Relaxed point defects in Pd3NiSi4 (C2/m)

Each is one defect in a periodic cell, named by the atoms that it adds and removes. Nearby atoms may have rearranged, and its site needn't be the most stable one. Unless it was free, the lattice is the bulk crystal's, which may come from another functional.

One Ni vacancy (Ni8Pd27Si36), relaxed in r2SCAN:
71
Lattice="-6.9797 -5.6516 4.8776 6.9797 -5.6516 -4.8776 -2.8791 0 15.1653" pbc="T T T"
Pd 3.981 -5.652 -1.488
Si 2.38 -7.418 -0.836
Si 2.38 -3.885 -0.836
Pd 0.068 -7.187 0.017
Pd 0.068 -4.116 0.017
Si 3.663 -5.652 0.991
Si 0.369 -9.377 1.42
Si 0.369 -1.927 1.42
Pd 2.25 -7.645 1.651
Pd 2.25 -3.658 1.651
Si 0.609 -5.652 1.871
Ni -0.48 -7.63 2.528
Ni -0.48 -3.673 2.528
Ni 5.51 -5.652 2.624
Si -1.568 -5.652 3.185
Pd -3.21 -7.645 3.404
Pd -3.21 -3.658 3.404
Pd 2.806 -5.652 3.514
Si -1.328 -9.377 3.635
Si -1.328 -1.927 3.635
Si -4.623 -5.652 4.064
Si 1.389 -7.559 4.179
Si 1.389 -3.744 4.179
Pd -1.028 -7.187 5.038
Pd -1.028 -4.116 5.038
Si -3.339 -7.418 5.891
Si -3.339 -3.885 5.891
Si 2.667 -5.652 6.046
Si -0.624 -9.376 6.486
Pd -4.941 -5.652 6.543
Si -0.624 -1.927 6.486
Pd 1.172 -7.688 6.626
Pd 1.172 -3.615 6.626
Si -0.361 -5.652 6.904
Ni -1.445 -7.532 7.583
Ni -1.445 -3.771 7.583
Si -2.418 -9.443 8.386
Si -2.418 -1.86 8.386
Pd -4.075 -7.461 8.457
Pd 1.814 -5.652 8.451
Pd -4.075 -3.842 8.457
Si -2.263 -5.652 8.683
Si -5.456 -5.652 9.229
Si 0.424 -7.515 9.251
Si 0.424 -3.788 9.251
Pd -7.758 -5.652 9.854
Pd -1.919 -7.74 10.11
Pd -1.919 -3.563 10.11
Pd -1.919 0 10.11
Pd 3.919 -5.652 10.366
Si -4.263 -7.515 10.97
Si 1.617 -5.652 10.992
Si -4.263 -3.788 10.97
Si -1.576 -5.652 11.537
Si -1.421 -9.443 11.834
Pd 0.236 -7.461 11.764
Pd -5.653 -5.652 11.769
Pd 0.236 -3.842 11.764
Si -1.421 -1.86 11.834
Ni -2.393 -7.532 12.637
Ni -2.393 -3.771 12.637
Si -3.478 -5.652 13.316
Pd -5.011 -7.688 13.594
Pd -5.011 -3.615 13.594
Si -3.215 -9.376 13.734
Si -3.215 -1.927 13.734
Si -6.505 -5.652 14.175
Si -5.228 -7.559 16.042
Si -5.228 -3.744 16.042
Pd -6.644 -5.652 16.706
Ni -9.349 -5.652 17.597
